Relaxed structures from a DFT study of the reaction SnH4(g) → SnH3* + H* (dissociative adsorption) at neighbouring atoms of two dimers in one row (bare Ge and bare Ge) on clean Si(001)-2×1

They can include metastable forms and reference structures, such as a clean host or a free molecule. Learned potentials proposed many of the starting structures, and made any amorphous part.

A slab (Ge2H36Si110Sn), relaxed in r2SCAN+rVV10 with the first 64 atoms held:
149
Lattice="15.3748 0 0 0 15.3748 0 0 0 25" pbc="T T F"
H 1.922 0.789 6
H 5.766 0.789 6
H 9.609 0.789 6
H 13.453 0.789 6
H 1.922 3.055 6
H 5.766 3.055 6
H 9.609 3.055 6
H 13.453 3.055 6
H 1.922 4.633 6
H 5.766 4.633 6
H 9.609 4.633 6
H 13.453 4.633 6
H 1.922 6.899 6
H 5.766 6.899 6
H 9.609 6.899 6
H 13.453 6.899 6
H 1.922 8.476 6
H 5.766 8.476 6
H 9.609 8.476 6
H 13.453 8.476 6
H 1.922 10.742 6
H 5.766 10.742 6
H 9.609 10.742 6
H 13.453 10.742 6
H 1.922 12.32 6
H 5.766 12.32 6
H 9.609 12.32 6
H 13.453 12.32 6
H 1.922 14.586 6
H 5.766 14.586 6
H 9.609 14.586 6
H 13.453 14.586 6
Si 1.922 1.922 6.968
Si 5.766 1.922 6.968
Si 9.609 1.922 6.968
Si 13.453 1.922 6.968
Si 1.922 5.766 6.968
Si 5.766 5.766 6.968
Si 9.609 5.766 6.968
Si 13.453 5.766 6.968
Si 1.922 9.609 6.968
Si 5.766 9.609 6.968
Si 9.609 9.609 6.968
Si 13.453 9.609 6.968
Si 1.922 13.453 6.968
Si 5.766 13.453 6.968
Si 9.609 13.453 6.968
Si 13.453 13.453 6.968
Si 0 1.922 8.327
Si 3.844 1.922 8.327
Si 7.687 1.922 8.327
Si 11.531 1.922 8.327
Si 0 5.766 8.327
Si 3.844 5.766 8.327
Si 7.687 5.766 8.327
Si 11.531 5.766 8.327
Si 0 9.609 8.327
Si 3.844 9.609 8.327
Si 7.687 9.609 8.327
Si 11.531 9.609 8.327
Si 0 13.453 8.327
Si 3.844 13.453 8.327
Si 7.687 13.453 8.327
Si 11.531 13.453 8.327
Si 3.894 0.001 9.679
Si 7.667 0.003 9.681
Si 11.59 0.001 9.685
Si 15.349 0.001 9.686
Si 3.86 3.843 9.686
Si 7.625 3.844 9.684
Si 11.548 3.844 9.689
Si 15.316 3.843 9.683
Si 3.897 7.686 9.681
Si 7.668 7.685 9.683
Si 11.588 7.687 9.687
Si 15.35 7.686 9.687
Si 3.86 11.531 9.684
Si 7.644 11.53 9.684
Si 11.563 11.531 9.681
Si 15.313 11.531 9.679
Si 1.942 0 10.942
Si 9.63 0.008 10.942
Si 1.895 3.842 10.948
Si 9.577 3.845 10.948
Si 1.943 7.687 10.944
Si 9.628 7.681 10.948
Si 1.891 11.53 10.938
Si 9.603 11.529 10.945
Si 5.784 0.009 11.128
Si 5.738 3.841 11.143
Si 13.431 3.843 11.142
Si 5.787 7.678 11.132
Si 5.751 11.531 11.126
Si 13.437 11.532 11.144
Si 13.475 15.37 11.15
Si 13.476 7.692 11.15
Si 1.928 1.919 12.274
Si 9.612 1.925 12.277
Si 1.928 5.766 12.272
Si 9.617 5.763 12.283
Si 1.921 9.608 12.263
Si 9.677 9.604 12.268
Si 1.92 13.454 12.258
Si 9.679 13.458 12.258
Si 5.738 9.608 12.525
Si 5.738 13.457 12.523
Si 5.765 1.917 12.553
Si 13.463 1.924 12.552
Si 5.764 5.763 12.554
Si 13.463 5.762 12.552
Si 13.452 9.614 12.559
Si 13.451 13.45 12.56
Si 7.781 9.599 13.742
Si 7.784 13.497 13.738
Si 3.744 1.805 13.812
Si 11.436 1.831 13.807
Si 0.115 2.02 13.811
Si 7.79 2.04 13.814
Si 7.789 5.609 13.805
Si 0.116 5.663 13.809
Si 3.742 5.875 13.811
Si 11.444 5.87 13.817
Si 3.715 9.517 13.781
Si 11.431 9.598 13.831
Si 0.111 9.732 13.802
Si 0.112 13.329 13.801
Si 3.712 13.544 13.774
Si 11.425 13.465 13.825
Si 8.766 0.067 14.531
Si 2.87 3.84 14.545
Si 10.536 3.85 14.542
Si 0.994 7.704 14.528
Si 0.994 15.356 14.531
Ge 8.751 7.618 14.624
Ge 8.842 11.548 14.603
Si 2.928 11.532 14.713
Si 3.22 7.705 15.249
Si 11.108 11.535 15.203
Si 10.969 15.354 15.224
Si 0.648 3.842 15.255
Si 8.306 3.831 15.275
Si 11.039 7.718 15.264
Si 0.589 11.53 15.311
Si 3.223 15.35 15.253
H 3.478 11.553 16.341
H 5.967 12.839 16.311
H 5.781 10.018 16.661
Sn 5.152 11.546 17.053
H 4.816 11.778 18.704

A slab (Ge2H36Si110Sn), relaxed in r2SCAN+rVV10 with the first 64 atoms held:
149
Lattice="15.3748 0 0 0 15.3748 0 0 0 25" pbc="T T F"
H 1.922 0.789 6
H 5.766 0.789 6
H 9.609 0.789 6
H 13.453 0.789 6
H 1.922 3.055 6
H 5.766 3.055 6
H 9.609 3.055 6
H 13.453 3.055 6
H 1.922 4.633 6
H 5.766 4.633 6
H 9.609 4.633 6
H 13.453 4.633 6
H 1.922 6.899 6
H 5.766 6.899 6
H 9.609 6.899 6
H 13.453 6.899 6
H 1.922 8.476 6
H 5.766 8.476 6
H 9.609 8.476 6
H 13.453 8.476 6
H 1.922 10.742 6
H 5.766 10.742 6
H 9.609 10.742 6
H 13.453 10.742 6
H 1.922 12.32 6
H 5.766 12.32 6
H 9.609 12.32 6
H 13.453 12.32 6
H 1.922 14.586 6
H 5.766 14.586 6
H 9.609 14.586 6
H 13.453 14.586 6
Si 1.922 1.922 6.968
Si 5.766 1.922 6.968
Si 9.609 1.922 6.968
Si 13.453 1.922 6.968
Si 1.922 5.766 6.968
Si 5.766 5.766 6.968
Si 9.609 5.766 6.968
Si 13.453 5.766 6.968
Si 1.922 9.609 6.968
Si 5.766 9.609 6.968
Si 9.609 9.609 6.968
Si 13.453 9.609 6.968
Si 1.922 13.453 6.968
Si 5.766 13.453 6.968
Si 9.609 13.453 6.968
Si 13.453 13.453 6.968
Si 0 1.922 8.327
Si 3.844 1.922 8.327
Si 7.687 1.922 8.327
Si 11.531 1.922 8.327
Si 0 5.766 8.327
Si 3.844 5.766 8.327
Si 7.687 5.766 8.327
Si 11.531 5.766 8.327
Si 0 9.609 8.327
Si 3.844 9.609 8.327
Si 7.687 9.609 8.327
Si 11.531 9.609 8.327
Si 0 13.453 8.327
Si 3.844 13.453 8.327
Si 7.687 13.453 8.327
Si 11.531 13.453 8.327
Si 3.904 0.001 9.679
Si 7.67 -0.001 9.691
Si 15.359 0 9.684
Si 3.856 3.841 9.684
Si 7.628 3.843 9.681
Si 11.557 3.845 9.688
Si 15.32 3.844 9.689
Si 3.895 7.686 9.677
Si 7.675 7.688 9.688
Si 11.591 7.688 9.684
Si 15.344 7.687 9.676
Si 3.858 11.534 9.682
Si 7.628 11.532 9.679
Si 11.56 11.531 9.686
Si 15.321 11.532 9.686
Si 11.59 15.373 9.684
Si 1.952 -0.001 10.939
Si 9.584 3.845 10.938
Si 1.935 7.683 10.927
Si 9.586 11.535 10.932
Si 1.9 3.84 10.958
Si 9.641 7.695 10.955
Si 1.9 11.533 10.955
Si 9.639 15.369 10.953
Si 5.785 0.003 11.142
Si 13.479 0 11.137
Si 5.735 3.832 11.131
Si 5.784 7.683 11.126
Si 13.473 7.688 11.143
Si 5.736 11.543 11.129
Si 13.437 11.524 11.148
Si 13.435 3.853 11.151
Si 1.92 1.911 12.276
Si 9.605 1.925 12.27
Si 1.861 5.774 12.263
Si 9.615 5.763 12.274
Si 1.854 9.597 12.252
Si 9.613 9.629 12.274
Si 9.598 13.44 12.279
Si 1.921 13.46 12.275
Si 13.45 1.92 12.545
Si 5.775 5.758 12.528
Si 5.774 9.61 12.516
Si 13.455 13.454 12.543
Si 5.754 1.922 12.558
Si 13.477 5.774 12.564
Si 13.48 9.605 12.557
Si 5.754 13.458 12.55
Si 3.729 5.77 13.747
Si 3.723 9.595 13.726
Si 3.728 1.798 13.822
Si 11.424 1.821 13.8
Si 0.096 2.014 13.804
Si 7.787 2.028 13.803
Si 7.79 5.613 13.79
Si 0.126 5.807 13.832
Si 11.441 5.881 13.806
Si 11.447 9.511 13.8
Si 0.126 9.57 13.828
Si 7.784 9.748 13.777
Si 0.1 13.356 13.806
Si 7.774 13.353 13.807
Si 11.43 13.548 13.8
Si 3.733 13.579 13.817
Si 8.67 -0.001 14.518
Si 2.778 3.797 14.536
Si 10.549 3.854 14.539
Si 2.789 11.575 14.521
Si 0.991 -0.001 14.551
Ge 8.649 7.685 14.584
Si 10.561 11.525 14.558
Si 2.766 7.684 14.736
Si 0.572 3.883 15.184
Si 0.588 11.488 15.184
Si 10.891 15.372 15.244
Si 8.319 3.83 15.266
Si 0.463 7.691 15.268
Si 10.95 7.698 15.277
Si 3.217 15.373 15.293
Ge 8.257 11.536 15.397
H 6.219 8.048 16.03
H 3.459 7.627 16.323
Sn 4.929 8.363 17.103
H 4.525 10.002 17.286
H 5.006 7.482 18.559

A slab (Ge2H36Si110Sn), relaxed in r2SCAN+rVV10 with the first 64 atoms held:
149
Lattice="15.3748 0 0 0 15.3748 0 0 0 25" pbc="T T F"
H 1.922 0.789 6
H 5.766 0.789 6
H 9.609 0.789 6
H 13.453 0.789 6
H 1.922 3.055 6
H 5.766 3.055 6
H 9.609 3.055 6
H 13.453 3.055 6
H 1.922 4.633 6
H 5.766 4.633 6
H 9.609 4.633 6
H 13.453 4.633 6
H 1.922 6.899 6
H 5.766 6.899 6
H 9.609 6.899 6
H 13.453 6.899 6
H 1.922 8.476 6
H 5.766 8.476 6
H 9.609 8.476 6
H 13.453 8.476 6
H 1.922 10.742 6
H 5.766 10.742 6
H 9.609 10.742 6
H 13.453 10.742 6
H 1.922 12.32 6
H 5.766 12.32 6
H 9.609 12.32 6
H 13.453 12.32 6
H 1.922 14.586 6
H 5.766 14.586 6
H 9.609 14.586 6
H 13.453 14.586 6
Si 1.922 1.922 6.968
Si 5.766 1.922 6.968
Si 9.609 1.922 6.968
Si 13.453 1.922 6.968
Si 1.922 5.766 6.968
Si 5.766 5.766 6.968
Si 9.609 5.766 6.968
Si 13.453 5.766 6.968
Si 1.922 9.609 6.968
Si 5.766 9.609 6.968
Si 9.609 9.609 6.968
Si 13.453 9.609 6.968
Si 1.922 13.453 6.968
Si 5.766 13.453 6.968
Si 9.609 13.453 6.968
Si 13.453 13.453 6.968
Si 0 1.922 8.327
Si 3.844 1.922 8.327
Si 7.687 1.922 8.327
Si 11.531 1.922 8.327
Si 0 5.766 8.327
Si 3.844 5.766 8.327
Si 7.687 5.766 8.327
Si 11.531 5.766 8.327
Si 0 9.609 8.327
Si 3.844 9.609 8.327
Si 7.687 9.609 8.327
Si 11.531 9.609 8.327
Si 0 13.453 8.327
Si 3.844 13.453 8.327
Si 7.687 13.453 8.327
Si 11.531 13.453 8.327
Si 3.891 0.002 9.68
Si 15.37 0.002 9.681
Si 3.858 3.843 9.678
Si 7.619 3.844 9.683
Si 11.551 3.844 9.689
Si 15.316 3.844 9.678
Si 3.892 7.685 9.682
Si 7.663 7.691 9.694
Si 11.598 7.689 9.687
Si 15.369 7.685 9.681
Si 3.846 11.532 9.685
Si 7.614 11.531 9.681
Si 11.563 11.531 9.681
Si 15.322 11.532 9.679
Si 7.663 15.371 9.693
Si 11.6 15.373 9.684
Si 1.895 3.843 10.935
Si 9.574 3.844 10.942
Si 9.585 11.528 10.919
Si 9.644 15.373 10.946
Si 1.948 7.7 10.959
Si 9.642 7.686 10.951
Si 1.887 11.532 10.956
Si 1.948 15.364 10.959
Si 5.774 0.005 11.136
Si 13.495 0.005 11.131
Si 5.731 3.841 11.137
Si 13.433 3.843 11.139
Si 5.776 7.681 11.14
Si 13.494 7.683 11.132
Si 5.727 11.533 11.137
Si 13.44 11.532 11.136
Si 1.919 1.927 12.261
Si 9.609 1.92 12.276
Si 1.918 5.761 12.258
Si 9.611 5.764 12.285
Si 1.931 9.613 12.286
Si 9.614 9.629 12.268
Si 9.613 13.43 12.262
Si 1.932 13.451 12.286
Si 5.742 1.925 12.55
Si 13.481 1.921 12.544
Si 13.48 5.765 12.545
Si 5.683 9.605 12.537
Si 13.508 9.604 12.532
Si 5.685 13.461 12.538
Si 13.508 13.46 12.534
Si 5.739 5.757 12.551
Si 7.736 9.642 13.719
Si 7.738 13.451 13.725
Si 3.72 1.815 13.811
Si 11.446 1.828 13.788
Si 0.124 2.025 13.807
Si 7.773 2.042 13.802
Si 7.771 5.602 13.796
Si 0.124 5.661 13.805
Si 3.717 5.872 13.808
Si 11.452 5.874 13.799
Si 11.48 9.479 13.773
Si 3.684 9.581 13.829
Si 0.128 9.742 13.83
Si 0.128 13.321 13.831
Si 3.685 13.484 13.828
Si 11.476 13.585 13.769
Si 8.689 0.043 14.524
Si 2.832 3.843 14.541
Si 10.561 3.85 14.536
Si 0.998 7.704 14.526
Si 10.761 11.533 14.548
Si 1.001 15.357 14.527
Ge 8.667 7.64 14.611
Si 3.07 11.532 15.017
Ge 8.38 11.543 15.028
Si 10.914 0.007 15.238
Si 3.217 7.707 15.23
Si 3.218 15.356 15.233
Si 0.609 3.843 15.273
Si 8.334 3.828 15.265
Si 10.979 7.69 15.28
Si 0.636 11.531 15.323
H 3.732 11.533 16.36
Sn 7.615 11.512 17.525
H 6.726 10.075 17.773
H 6.642 12.886 17.803
H 8.985 11.54 18.543

A slab (Ge2H38Si110Sn), relaxed in r2SCAN+rVV10 with the first 64 atoms held:
151
Lattice="15.3748 0 0 0 15.3748 0 0 0 25" pbc="T T F"
H 1.922 0.789 6
H 5.766 0.789 6
H 9.609 0.789 6
H 13.453 0.789 6
H 1.922 3.055 6
H 5.766 3.055 6
H 9.609 3.055 6
H 13.453 3.055 6
H 1.922 4.633 6
H 5.766 4.633 6
H 9.609 4.633 6
H 13.453 4.633 6
H 1.922 6.899 6
H 5.766 6.899 6
H 9.609 6.899 6
H 13.453 6.899 6
H 1.922 8.476 6
H 5.766 8.476 6
H 9.609 8.476 6
H 13.453 8.476 6
H 1.922 10.742 6
H 5.766 10.742 6
H 9.609 10.742 6
H 13.453 10.742 6
H 1.922 12.32 6
H 5.766 12.32 6
H 9.609 12.32 6
H 13.453 12.32 6
H 1.922 14.586 6
H 5.766 14.586 6
H 9.609 14.586 6
H 13.453 14.586 6
Si 1.922 1.922 6.968
Si 5.766 1.922 6.968
Si 9.609 1.922 6.968
Si 13.453 1.922 6.968
Si 1.922 5.766 6.968
Si 5.766 5.766 6.968
Si 9.609 5.766 6.968
Si 13.453 5.766 6.968
Si 1.922 9.609 6.968
Si 5.766 9.609 6.968
Si 9.609 9.609 6.968
Si 13.453 9.609 6.968
Si 1.922 13.453 6.968
Si 5.766 13.453 6.968
Si 9.609 13.453 6.968
Si 13.453 13.453 6.968
Si 0 1.922 8.327
Si 3.844 1.922 8.327
Si 7.687 1.922 8.327
Si 11.531 1.922 8.327
Si 0 5.766 8.327
Si 3.844 5.766 8.327
Si 7.687 5.766 8.327
Si 11.531 5.766 8.327
Si 0 9.609 8.327
Si 3.844 9.609 8.327
Si 7.687 9.609 8.327
Si 11.531 9.609 8.327
Si 0 13.453 8.327
Si 3.844 13.453 8.327
Si 7.687 13.453 8.327
Si 11.531 13.453 8.327
Si 3.902 0.003 9.678
Si 7.675 0.002 9.687
Si 11.591 0 9.686
Si 15.353 0 9.688
Si 3.864 3.843 9.687
Si 7.631 3.845 9.688
Si 11.546 3.842 9.686
Si 15.315 3.841 9.678
Si 3.902 7.685 9.679
Si 7.664 7.688 9.682
Si 11.582 7.688 9.685
Si 15.354 7.688 9.685
Si 3.861 11.531 9.684
Si 7.636 11.529 9.684
Si 11.556 11.531 9.681
Si 15.315 11.532 9.68
Si 1.95 0 10.94
Si 1.892 3.843 10.938
Si 1.949 7.687 10.94
Si 9.625 7.696 10.946
Si 1.893 11.532 10.941
Si 9.596 11.52 10.943
Si 9.64 -0.001 10.954
Si 9.586 3.848 10.958
Si 5.788 0.011 11.129
Si 5.741 3.845 11.145
Si 13.429 3.834 11.132
Si 5.785 7.679 11.136
Si 13.473 7.691 11.139
Si 5.742 11.53 11.133
Si 13.433 11.537 11.137
Si 13.476 15.37 11.148
Si 1.919 1.922 12.266
Si 9.61 1.922 12.29
Si 1.919 5.764 12.265
Si 9.576 5.777 12.266
Si 1.921 9.609 12.267
Si 9.611 9.609 12.272
Si 9.646 13.443 12.256
Si 1.921 13.454 12.269
Si 13.465 5.756 12.529
Si 5.754 9.607 12.533
Si 13.454 9.615 12.543
Si 5.747 13.464 12.524
Si 5.765 1.922 12.554
Si 13.452 1.92 12.554
Si 5.772 5.762 12.558
Si 13.442 13.451 12.561
Si 7.792 9.613 13.747
Si 7.792 13.441 13.726
Si 3.733 1.815 13.801
Si 11.432 1.805 13.828
Si 0.107 2.027 13.805
Si 7.786 2.037 13.826
Si 0.106 5.653 13.802
Si 7.807 5.683 13.8
Si 11.428 5.796 13.755
Si 3.736 5.873 13.797
Si 3.737 9.502 13.799
Si 11.417 9.611 13.779
Si 0.105 9.718 13.8
Si 0.103 13.346 13.804
Si 11.404 13.505 13.807
Si 3.736 13.565 13.803
Si 8.718 0.037 14.539
Si 2.849 3.846 14.533
Si 10.5 3.808 14.547
Si 0.985 7.687 14.533
Si 2.866 11.533 14.544
Si 0.994 15.372 14.539
Ge 8.363 7.669 15.016
Si 10.807 7.692 15.006
Ge 8.406 11.534 15.043
Si 10.856 11.546 15.004
Si 10.931 15.346 15.249
Si 3.219 0.002 15.267
Si 0.626 3.841 15.265
Si 8.287 3.861 15.252
Si 3.21 7.687 15.255
Si 0.636 11.531 15.258
H 11.371 7.664 16.386
H 11.383 11.529 16.399
H 7.829 7.702 16.455
H 5.424 11.511 16.859
Sn 7.082 11.67 17.281
H 7.322 13.201 18.005
H 7.501 10.434 18.384

A slab (Ge2H36Si110Sn), relaxed in r2SCAN+rVV10 with the first 64 atoms held:
149
Lattice="15.3748 0 0 0 15.3748 0 0 0 25" pbc="T T F"
H 1.922 0.789 6
H 5.766 0.789 6
H 9.609 0.789 6
H 13.453 0.789 6
H 1.922 3.055 6
H 5.766 3.055 6
H 9.609 3.055 6
H 13.453 3.055 6
H 1.922 4.633 6
H 5.766 4.633 6
H 9.609 4.633 6
H 13.453 4.633 6
H 1.922 6.899 6
H 5.766 6.899 6
H 9.609 6.899 6
H 13.453 6.899 6
H 1.922 8.476 6
H 5.766 8.476 6
H 9.609 8.476 6
H 13.453 8.476 6
H 1.922 10.742 6
H 5.766 10.742 6
H 9.609 10.742 6
H 13.453 10.742 6
H 1.922 12.32 6
H 5.766 12.32 6
H 9.609 12.32 6
H 13.453 12.32 6
H 1.922 14.586 6
H 5.766 14.586 6
H 9.609 14.586 6
H 13.453 14.586 6
Si 1.922 1.922 6.968
Si 5.766 1.922 6.968
Si 9.609 1.922 6.968
Si 13.453 1.922 6.968
Si 1.922 5.766 6.968
Si 5.766 5.766 6.968
Si 9.609 5.766 6.968
Si 13.453 5.766 6.968
Si 1.922 9.609 6.968
Si 5.766 9.609 6.968
Si 9.609 9.609 6.968
Si 13.453 9.609 6.968
Si 1.922 13.453 6.968
Si 5.766 13.453 6.968
Si 9.609 13.453 6.968
Si 13.453 13.453 6.968
Si 0 1.922 8.327
Si 3.844 1.922 8.327
Si 7.687 1.922 8.327
Si 11.531 1.922 8.327
Si 0 5.766 8.327
Si 3.844 5.766 8.327
Si 7.687 5.766 8.327
Si 11.531 5.766 8.327
Si 0 9.609 8.327
Si 3.844 9.609 8.327
Si 7.687 9.609 8.327
Si 11.531 9.609 8.327
Si 0 13.453 8.327
Si 3.844 13.453 8.327
Si 7.687 13.453 8.327
Si 11.531 13.453 8.327
Si 3.9 0.003 9.676
Si 7.671 0.001 9.684
Si 11.589 0 9.686
Si 15.354 0 9.687
Si 3.862 3.843 9.685
Si 7.628 3.845 9.686
Si 11.545 3.842 9.686
Si 15.316 3.842 9.678
Si 3.903 7.685 9.678
Si 7.667 7.688 9.686
Si 11.582 7.689 9.687
Si 15.356 7.687 9.685
Si 3.862 11.532 9.683
Si 7.64 11.528 9.689
Si 11.556 11.53 9.683
Si 15.317 11.533 9.679
Si 1.95 0.001 10.94
Si 1.892 3.842 10.94
Si 1.951 7.686 10.94
Si 1.894 11.532 10.94
Si 9.582 3.845 10.954
Si 9.629 7.691 10.957
Si 9.601 11.515 10.955
Si 9.636 15.37 10.951
Si 5.784 0.012 11.126
Si 13.477 -0.001 11.146
Si 5.738 3.845 11.142
Si 13.43 3.834 11.131
Si 5.784 7.679 11.135
Si 13.476 7.689 11.137
Si 5.742 11.531 11.132
Si 13.434 11.539 11.136
Si 1.922 1.921 12.268
Si 9.605 1.918 12.281
Si 1.924 5.764 12.267
Si 9.572 5.769 12.273
Si 1.923 9.609 12.266
Si 9.607 9.603 12.291
Si 9.642 13.442 12.261
Si 1.92 13.454 12.268
Si 5.762 1.923 12.55
Si 13.473 5.757 12.529
Si 5.75 9.607 12.532
Si 13.468 9.616 12.538
Si 5.743 13.467 12.521
Si 13.453 1.923 12.554
Si 5.768 5.761 12.555
Si 13.448 13.454 12.558
Si 7.784 13.447 13.726
Si 3.736 1.817 13.805
Si 11.426 1.817 13.814
Si 0.108 2.028 13.805
Si 7.782 2.04 13.817
Si 0.111 5.654 13.803
Si 7.798 5.675 13.799
Si 11.44 5.795 13.759
Si 3.739 5.872 13.802
Si 3.736 9.501 13.799
Si 7.779 9.613 13.753
Si 11.445 9.615 13.786
Si 0.112 9.721 13.802
Si 0.107 13.347 13.803
Si 11.415 13.526 13.803
Si 3.735 13.567 13.802
Si 0.993 -0.001 14.54
Si 8.711 0.043 14.534
Si 2.851 3.846 14.539
Si 10.492 3.819 14.541
Si 0.989 7.688 14.535
Si 2.865 11.534 14.541
Si 10.84 11.559 14.945
Ge 8.344 7.663 15.014
Si 10.789 7.692 14.959
Ge 8.399 11.538 15.04
Si 10.924 15.364 15.242
Si 3.218 0.003 15.267
Si 0.627 3.842 15.266
Si 8.277 3.858 15.254
Si 3.213 7.688 15.259
Si 0.639 11.534 15.262
H 7.824 7.691 16.458
H 5.451 11.516 16.905
Sn 7.116 11.674 17.302
H 7.37 13.206 18.019
H 7.554 10.437 18.395
